Relaxed crystal structures

LaRhSn2 (Cmcm), relaxed in r2SCAN+rVV10:
{"group": "Cmcm", "cell": {"a": 4.561, "b": 18.745, "c": 4.603}, "sites": [["La", "4c", 0, 0.1116, 0.25], ["Rh", "4c", 0, 0.3204, 0.25], ["Sn", "4c", 0, 0.4558, 0.25], ["Sn", "4c", 0, 0.7491, 0.25]]}

CaRhSn2 (Cmcm), relaxed in r2SCAN+rVV10:
{"group": "Cmcm", "cell": {"a": 4.364, "b": 10.836, "c": 7.403}, "sites": [["Ca", "4c", 0, 0.0672, 0.25], ["Rh", "4c", 0, 0.7907, 0.25], ["Sn", "8f", 0, 0.3556, 0.0475]]}

Li2RhIn (F-43m), relaxed in r2SCAN+rVV10:
{"group": "F-43m", "cell": {"a": 6.24}, "sites": [["Li", "4a", 0, 0, 0], ["Li", "4c", 0.25, 0.25, 0.25], ["Rh", "4b", 0.5, 0.5, 0.5], ["In", "4d", 0.75, 0.75, 0.75]]}

BaRhIn2 (Cmcm), relaxed in r2SCAN+rVV10:
{"group": "Cmcm", "cell": {"a": 4.522, "b": 11.358, "c": 7.952}, "sites": [["Ba", "4c", 0, 0.05, 0.25], ["Rh", "4c", 0, 0.7865, 0.25], ["In", "8f", 0, 0.3341, 0.055]]}

SrRhSn2 (Cmcm), relaxed in r2SCAN+rVV10:
{"group": "Cmcm", "cell": {"a": 4.369, "b": 11.579, "c": 7.597}, "sites": [["Sr", "4c", 0, 0.0587, 0.25], ["Rh", "4c", 0, 0.7856, 0.25], ["Sn", "8f", 0, 0.3437, 0.0507]]}

CeRhSi2 (Cmcm), relaxed in r2SCAN+rVV10:
{"group": "Cmcm", "cell": {"a": 4.193, "b": 16.749, "c": 4.151}, "sites": [["Ce", "4c", 0, 0.1057, 0.25], ["Rh", "4c", 0, 0.3215, 0.25], ["Si", "4c", 0, 0.4622, 0.25], ["Si", "4c", 0, 0.7503, 0.25]]}
